Relaxed structures from a DFT study of the reaction RuCp2 → Ru(C5H5)* + C5H5* (dissociative adsorption) on Pt(111), with a quarter layer of O in fcc hollows (2×2)

They can include metastable forms and reference structures, such as a clean host or a free molecule. Learned potentials proposed many of the starting structures, and made any amorphous part.

A slab (C10H10O4Pt64Ru), relaxed in r2SCAN+rVV10 with the first 32 atoms held:
89
Lattice="11.1024 0 0 -5.5512 9.615 0 0 0 27.5" pbc="T T F"
Pt 0 1.603 6
Pt 2.776 1.603 6
Pt 5.551 1.603 6
Pt 8.327 1.603 6
Pt -1.388 4.006 6
Pt 1.388 4.006 6
Pt 4.163 4.006 6
Pt 6.939 4.006 6
Pt -2.776 6.41 6
Pt 0 6.41 6
Pt 2.776 6.41 6
Pt 5.551 6.41 6
Pt -4.163 8.814 6
Pt -1.388 8.814 6
Pt 1.388 8.814 6
Pt 4.163 8.814 6
Pt 1.388 0.801 8.266
Pt 4.163 0.801 8.266
Pt 6.939 0.801 8.266
Pt 9.715 0.801 8.266
Pt 0 3.205 8.266
Pt 2.776 3.205 8.266
Pt 5.551 3.205 8.266
Pt 8.327 3.205 8.266
Pt -1.388 5.609 8.266
Pt 1.388 5.609 8.266
Pt 4.163 5.609 8.266
Pt 6.939 5.609 8.266
Pt -2.776 8.012 8.266
Pt 0 8.012 8.266
Pt 2.776 8.012 8.266
Pt 5.551 8.012 8.266
Pt 5.547 0.003 10.484
Pt 8.336 0.005 10.481
Pt 4.138 2.379 10.482
Pt 9.699 2.417 10.529
Pt -0.042 4.785 10.531
Pt 2.743 4.798 10.477
Pt 5.554 4.804 10.488
Pt 1.392 7.196 10.482
Pt 6.936 7.215 10.525
Pt -2.801 9.594 10.531
Pt 5.56 9.593 10.519
Pt 1.368 2.387 10.614
Pt 6.916 2.412 10.64
Pt 8.323 4.799 10.572
Pt -1.366 7.225 10.574
Pt 4.173 7.186 10.624
Pt 4.084 3.965 12.688
Pt 1.38 8.793 12.719
Pt 0.011 1.585 12.815
Pt 5.553 1.586 12.839
Pt 8.233 1.615 12.817
Pt 1.338 3.926 12.833
Pt -0.066 6.427 12.793
Pt 2.814 6.423 12.822
Pt -2.799 6.46 12.807
Pt -1.387 8.747 12.826
Pt 4.146 8.727 12.801
Pt 2.687 1.594 12.853
Pt 6.823 3.954 12.901
Pt 5.518 6.347 12.9
Pt -1.495 4.007 13.011
Pt -4.179 8.739 12.962
O 4.126 0.78 14.022
O 9.658 0.785 13.983
O 1.385 5.593 13.976
O 6.288 5.149 14.444
H -0.484 2.967 14.983
C -4.128 8.624 15.068
H 1.75 0.041 15.248
C -1.245 3.726 15.19
Ru -3.05 5.501 15.183
H 4.738 8.83 15.361
H -0.012 5.577 15.553
C 5.636 8.283 15.602
H 8.065 2.437 15.66
C -3.201 7.648 15.745
C -0.882 4.997 15.815
C 8.644 3.317 15.907
H -2.184 7.962 15.947
C 5.711 7.235 16.449
C 7.103 6.856 16.629
C -1.721 5.235 16.91
C 8.396 4.182 16.975
H 4.878 6.764 16.953
H -1.612 6.049 17.611
H -3.675 6.518 17.604
H 7.61 4.076 17.708

A slab (C10H10O4Pt64Ru), relaxed in r2SCAN+rVV10 with the first 32 atoms held:
89
Lattice="11.1024 0 0 -5.5512 9.615 0 0 0 27.5" pbc="T T F"
Pt 0 1.603 6
Pt 2.776 1.603 6
Pt 5.551 1.603 6
Pt 8.327 1.603 6
Pt -1.388 4.006 6
Pt 1.388 4.006 6
Pt 4.163 4.006 6
Pt 6.939 4.006 6
Pt -2.776 6.41 6
Pt 0 6.41 6
Pt 2.776 6.41 6
Pt 5.551 6.41 6
Pt -4.163 8.814 6
Pt -1.388 8.814 6
Pt 1.388 8.814 6
Pt 4.163 8.814 6
Pt 1.388 0.801 8.266
Pt 4.163 0.801 8.266
Pt 6.939 0.801 8.266
Pt 9.715 0.801 8.266
Pt 0 3.205 8.266
Pt 2.776 3.205 8.266
Pt 5.551 3.205 8.266
Pt 8.327 3.205 8.266
Pt -1.388 5.609 8.266
Pt 1.388 5.609 8.266
Pt 4.163 5.609 8.266
Pt 6.939 5.609 8.266
Pt -2.776 8.012 8.266
Pt 0 8.012 8.266
Pt 2.776 8.012 8.266
Pt 5.551 8.012 8.266
Pt 5.532 0.004 10.485
Pt -1.379 2.391 10.472
Pt 4.168 2.424 10.505
Pt -2.782 4.838 10.505
Pt 0.021 4.806 10.482
Pt 2.789 4.815 10.499
Pt 5.569 4.873 10.549
Pt 1.398 7.207 10.484
Pt -5.524 9.586 10.508
Pt -2.793 9.59 10.532
Pt 2.782 9.606 10.462
Pt 1.408 2.395 10.623
Pt 6.933 2.388 10.593
Pt -1.38 7.214 10.641
Pt 4.175 7.204 10.634
Pt 6.945 7.189 10.586
Pt -1.368 3.997 12.678
Pt 4.223 4.069 12.74
Pt 1.377 8.822 12.73
Pt 0.064 1.611 12.815
Pt 2.746 1.617 12.848
Pt 8.301 1.59 12.805
Pt 6.956 3.882 12.761
Pt 0.022 6.432 12.815
Pt 2.795 6.456 12.837
Pt -1.342 8.778 12.849
Pt 4.106 8.797 12.761
Pt 5.593 1.623 12.852
Pt 1.424 3.931 12.851
Pt -4.142 8.721 12.872
Pt -2.609 6.439 13.014
Pt 5.363 6.576 13.388
O 4.175 0.81 14.032
O 9.73 0.81 14.013
O 7.017 5.491 14.02
O 1.411 5.575 14.034
C -4.42 8.577 14.915
H 9.213 3.182 14.98
H -4.751 9.601 15.133
C 5.614 7.538 15.201
H 4.624 7.95 15.417
H -0.079 5.103 15.504
Ru -3.037 5.875 15.741
C -1.932 3.886 15.803
C -3.286 8.199 15.799
H -2.378 8.787 15.852
C -0.967 4.892 16.084
C 6.164 6.727 16.345
C 8.147 3.927 16.792
H 7.296 3.267 16.857
H 5.517 6.095 16.942
C -3.816 7.45 16.878
C -1.406 5.601 17.227
C -2.629 4.997 17.675
H -0.9 6.436 17.689
H -3.468 7.463 17.903
H 7.905 5.29 18.545

A slab (C10H10O4Pt64Ru), relaxed in r2SCAN+rVV10 with the first 32 atoms held:
89
Lattice="11.1024 0 0 -5.5512 9.615 0 0 0 27.5" pbc="T T F"
Pt 0 1.602 6
Pt 2.776 1.602 6
Pt 5.551 1.602 6
Pt 8.327 1.602 6
Pt -1.388 4.006 6
Pt 1.388 4.006 6
Pt 4.163 4.006 6
Pt 6.939 4.006 6
Pt -2.776 6.41 6
Pt 0 6.41 6
Pt 2.776 6.41 6
Pt 5.551 6.41 6
Pt -4.163 8.814 6
Pt -1.388 8.814 6
Pt 1.388 8.814 6
Pt 4.163 8.814 6
Pt 1.388 0.801 8.266
Pt 4.163 0.801 8.266
Pt 6.939 0.801 8.266
Pt 9.715 0.801 8.266
Pt 0 3.205 8.266
Pt 2.776 3.205 8.266
Pt 5.551 3.205 8.266
Pt 8.327 3.205 8.266
Pt -1.388 5.609 8.266
Pt 1.388 5.609 8.266
Pt 4.163 5.609 8.266
Pt 6.939 5.609 8.266
Pt -2.776 8.012 8.266
Pt 0 8.012 8.266
Pt 2.776 8.012 8.266
Pt 5.551 8.012 8.266
Pt 2.781 0.003 10.499
Pt 5.548 0.002 10.498
Pt 8.334 0.005 10.49
Pt 11.094 0.003 10.488
Pt -1.386 2.422 10.525
Pt 4.163 2.4 10.499
Pt -2.759 4.8 10.525
Pt -0.014 4.799 10.538
Pt 2.765 4.811 10.495
Pt 5.559 4.811 10.49
Pt 1.386 7.201 10.494
Pt 6.937 7.202 10.488
Pt 1.396 2.404 10.622
Pt 6.935 2.401 10.62
Pt -1.383 7.218 10.622
Pt 4.159 7.208 10.617
Pt 4.167 4.004 12.731
Pt -4.163 8.814 12.725
Pt 1.388 8.818 12.731
Pt 0.054 1.611 12.821
Pt 8.28 1.619 12.832
Pt 6.93 3.957 12.831
Pt -2.741 6.452 12.821
Pt 2.733 1.628 12.865
Pt 5.597 1.629 12.857
Pt -1.363 4.02 12.918
Pt 1.41 3.953 12.858
Pt 2.825 6.438 12.858
Pt 5.494 6.44 12.851
Pt -0.034 6.455 12.857
Pt 4.161 8.748 12.85
Pt -1.386 8.764 12.865
O 4.168 0.804 14.025
O 9.717 0.787 14.002
O 1.398 5.614 14.017
O 6.929 5.618 14.003
H 8.651 3.406 14.904
C -1.313 4.048 14.972
H -0.115 2.209 15.527
H -2.266 6.027 15.522
H 7.18 1.049 15.634
H 5.868 3.403 15.644
C -0.51 3.166 15.831
C -1.654 5.193 15.829
C 7.149 1.748 16.459
C 6.449 3.003 16.465
Ru 8.595 3.377 16.673
C -0.375 3.76 17.105
C -1.077 5.004 17.104
C 7.801 1.602 17.712
C 6.673 3.626 17.722
H 0.159 3.334 17.941
H -1.166 5.683 17.938
H 8.421 0.771 18.01
H 6.292 4.588 18.028
C 7.518 2.767 18.49
H 7.891 2.971 19.482

A slab (C10H10O4Pt64Ru), relaxed in r2SCAN+rVV10 with the first 32 atoms held:
89
Lattice="11.1024 0 0 -5.5512 9.615 0 0 0 27.5" pbc="T T F"
Pt 0 1.603 6
Pt 2.776 1.603 6
Pt 5.551 1.603 6
Pt 8.327 1.603 6
Pt -1.388 4.006 6
Pt 1.388 4.006 6
Pt 4.163 4.006 6
Pt 6.939 4.006 6
Pt -2.776 6.41 6
Pt 0 6.41 6
Pt 2.776 6.41 6
Pt 5.551 6.41 6
Pt -4.163 8.814 6
Pt -1.388 8.814 6
Pt 1.388 8.814 6
Pt 4.163 8.814 6
Pt 1.388 0.801 8.266
Pt 4.163 0.801 8.266
Pt 6.939 0.801 8.266
Pt 9.715 0.801 8.266
Pt 0 3.205 8.266
Pt 2.776 3.205 8.266
Pt 5.551 3.205 8.266
Pt 8.327 3.205 8.266
Pt -1.388 5.609 8.266
Pt 1.388 5.609 8.266
Pt 4.163 5.609 8.266
Pt 6.939 5.609 8.266
Pt -2.776 8.012 8.266
Pt 0 8.012 8.266
Pt 2.776 8.012 8.266
Pt 5.551 8.012 8.266
Pt 0.001 0.016 10.484
Pt 2.772 0.011 10.481
Pt 5.552 0.013 10.465
Pt 8.326 0.026 10.482
Pt 4.175 2.426 10.498
Pt -1.388 2.454 10.534
Pt 0.003 4.803 10.548
Pt 2.779 4.825 10.519
Pt 5.562 4.812 10.503
Pt -4.13 7.188 10.544
Pt 1.363 7.182 10.545
Pt 1.382 2.398 10.586
Pt 6.961 2.418 10.602
Pt -2.748 4.843 10.603
Pt -1.4 7.226 10.587
Pt 4.155 7.244 10.574
Pt -4.189 8.837 12.733
Pt -1.359 8.778 12.744
Pt 1.371 8.846 12.72
Pt 2.726 1.641 12.794
Pt 5.617 1.629 12.822
Pt 0.074 1.663 12.844
Pt 4.183 4.01 12.796
Pt 6.943 3.957 12.831
Pt 5.435 6.471 12.767
Pt 4.156 8.804 12.791
Pt 8.3 1.658 12.864
Pt -1.338 4.012 12.947
Pt 1.456 4.055 12.879
Pt -0.012 6.378 12.922
Pt 2.693 6.508 12.882
Pt -2.71 6.591 13.162
O 4.172 0.781 13.964
O 9.731 0.819 14.006
O 6.774 5.589 13.96
C -0.58 5.93 14.875
O 2.69 6.435 14.865
C -0.901 4.464 14.991
Ru 2.994 4.672 15.08
H -0.09 3.778 15.223
C -1.886 6.594 15.175
H 0.293 6.289 15.432
H 4.807 2.248 15.466
H -1.89 7.638 15.477
H 2.187 1.81 15.709
C -2.136 4.377 15.761
C -2.682 5.613 15.906
C 4.109 2.873 15.998
C 2.732 2.642 16.128
H 8.547 3.444 16.117
H 7.486 5.848 16.396
C 4.421 4.126 16.619
H 5.401 4.578 16.652
C 2.159 3.747 16.85
H 1.122 3.851 17.13
C 3.221 4.638 17.207
H 3.122 5.563 17.755

A slab (C10H10O4Pt64Ru), relaxed in r2SCAN+rVV10 with the first 32 atoms held:
89
Lattice="11.1024 0 0 -5.5512 9.615 0 0 0 27.5" pbc="T T F"
Pt 0 1.603 6
Pt 2.776 1.603 6
Pt 5.551 1.603 6
Pt 8.327 1.603 6
Pt -1.388 4.006 6
Pt 1.388 4.006 6
Pt 4.163 4.006 6
Pt 6.939 4.006 6
Pt -2.776 6.41 6
Pt 0 6.41 6
Pt 2.776 6.41 6
Pt 5.551 6.41 6
Pt -4.163 8.814 6
Pt -1.388 8.814 6
Pt 1.388 8.814 6
Pt 4.163 8.814 6
Pt 1.388 0.801 8.266
Pt 4.163 0.801 8.266
Pt 6.939 0.801 8.266
Pt 9.715 0.801 8.266
Pt 0 3.205 8.266
Pt 2.776 3.205 8.266
Pt 5.551 3.205 8.266
Pt 8.327 3.205 8.266
Pt -1.388 5.609 8.266
Pt 1.388 5.609 8.266
Pt 4.163 5.609 8.266
Pt 6.939 5.609 8.266
Pt -2.776 8.012 8.266
Pt 0 8.012 8.266
Pt 2.776 8.012 8.266
Pt 5.551 8.012 8.266
Pt -0.009 0.025 10.484
Pt 2.782 0.011 10.484
Pt 5.549 0.004 10.481
Pt 8.321 0.015 10.488
Pt -1.375 2.441 10.542
Pt 4.181 2.422 10.5
Pt -2.754 4.799 10.529
Pt 2.786 4.821 10.525
Pt 5.558 4.807 10.507
Pt 6.933 7.211 10.47
Pt 1.392 2.396 10.589
Pt 6.961 2.408 10.615
Pt 0.015 4.798 10.564
Pt -1.392 7.214 10.587
Pt 1.366 7.174 10.569
Pt 4.152 7.238 10.593
Pt -4.17 8.841 12.718
Pt 1.366 8.84 12.738
Pt 2.747 1.643 12.797
Pt 5.632 1.621 12.837
Pt 4.22 4.014 12.804
Pt -2.76 6.472 12.763
Pt 5.471 6.477 12.791
Pt -1.393 8.741 12.797
Pt 4.169 8.802 12.801
Pt 8.31 1.647 12.867
Pt 0.099 1.659 12.854
Pt -1.331 4.013 12.927
Pt 6.953 3.958 12.866
Pt 1.486 4.056 12.886
Pt 2.712 6.508 12.904
Pt -0.014 6.388 12.981
O 4.182 0.769 13.967
O 9.75 0.821 14.01
O 6.892 5.644 13.956
O 2.806 6.377 14.877
C -0.851 4.429 15.011
C -0.359 5.85 15.004
Ru 3.061 4.603 15.093
H -0.154 3.614 15.185
H 0.645 6.046 15.383
H 4.879 2.198 15.508
C -1.442 6.614 15.598
H 2.259 1.736 15.71
C -2.123 4.446 15.657
H -1.413 7.685 15.747
H 8.388 3.563 15.86
C 4.168 2.815 16.032
C -2.468 5.765 15.988
C 2.791 2.572 16.138
H -3.401 6.078 16.434
C 4.461 4.067 16.664
H 5.437 4.526 16.719
C 2.198 3.674 16.847
H 1.154 3.772 17.106
C 3.248 4.571 17.227
H 3.133 5.495 17.773

A slab (C10H10O4Pt64Ru), relaxed in r2SCAN+rVV10 with the first 32 atoms held:
89
Lattice="11.1024 0 0 -5.5512 9.615 0 0 0 27.5" pbc="T T F"
Pt 0 1.602 6
Pt 2.776 1.602 6
Pt 5.551 1.602 6
Pt 8.327 1.602 6
Pt -1.388 4.006 6
Pt 1.388 4.006 6
Pt 4.163 4.006 6
Pt 6.939 4.006 6
Pt -2.776 6.41 6
Pt 0 6.41 6
Pt 2.776 6.41 6
Pt 5.551 6.41 6
Pt -4.163 8.814 6
Pt -1.388 8.814 6
Pt 1.388 8.814 6
Pt 4.163 8.814 6
Pt 1.388 0.801 8.266
Pt 4.163 0.801 8.266
Pt 6.939 0.801 8.266
Pt 9.715 0.801 8.266
Pt 0 3.205 8.266
Pt 2.776 3.205 8.266
Pt 5.551 3.205 8.266
Pt 8.327 3.205 8.266
Pt -1.388 5.609 8.266
Pt 1.388 5.609 8.266
Pt 4.163 5.609 8.266
Pt 6.939 5.609 8.266
Pt -2.776 8.012 8.266
Pt 0 8.012 8.266
Pt 2.776 8.012 8.266
Pt 5.551 8.012 8.266
Pt 5.526 0.003 10.494
Pt 8.329 0.04 10.509
Pt 4.15 2.402 10.496
Pt 9.723 2.371 10.511
Pt 0.005 4.787 10.493
Pt 2.766 4.808 10.496
Pt 8.33 4.779 10.49
Pt 5.547 4.851 10.517
Pt 1.395 7.222 10.486
Pt -5.523 9.588 10.52
Pt -2.797 9.577 10.546
Pt 1.41 2.387 10.612
Pt 6.91 2.38 10.571
Pt -4.137 7.187 10.577
Pt -1.367 7.204 10.614
Pt 4.147 7.212 10.581
Pt -1.305 3.947 12.745
Pt 1.383 8.845 12.727
Pt 4.129 8.754 12.736
Pt 0.092 1.593 12.845
Pt 5.575 1.646 12.843
Pt 4.147 4.012 12.754
Pt 6.834 4.052 12.772
Pt -0.006 6.417 12.798
Pt 2.823 6.448 12.826
Pt -1.364 8.714 12.849
Pt 2.75 1.585 12.867
Pt 1.432 3.918 12.873
Pt -2.745 6.297 12.853
Pt -4.139 8.737 12.938
Pt 8.211 1.733 12.951
Pt 5.55 6.401 12.96
O 9.716 0.777 13.919
O 4.18 0.758 14.024
O 1.412 5.587 14.004
O -2.578 5.642 14.729
Ru 8.254 3.824 14.922
C 5.886 6.898 14.991
C -4.277 8.075 15.016
H -3.221 7.908 15.21
H 6.283 5.936 15.316
H 7.753 0.881 15.535
C 4.672 7.375 15.621
C -4.975 9.121 15.687
H 3.787 6.77 15.77
H 1.007 0.474 15.907
C 7.896 1.839 16.011
C 4.835 8.692 16.025
H 5.821 2.645 16.098
H -0.983 1.993 16.207
C 6.872 2.773 16.314
C 9.146 2.426 16.373
H 4.081 9.293 16.51
C 8.878 3.679 17.016
C 7.474 3.895 16.972
H 6.954 4.77 17.333
H -1.484 4.361 17.404
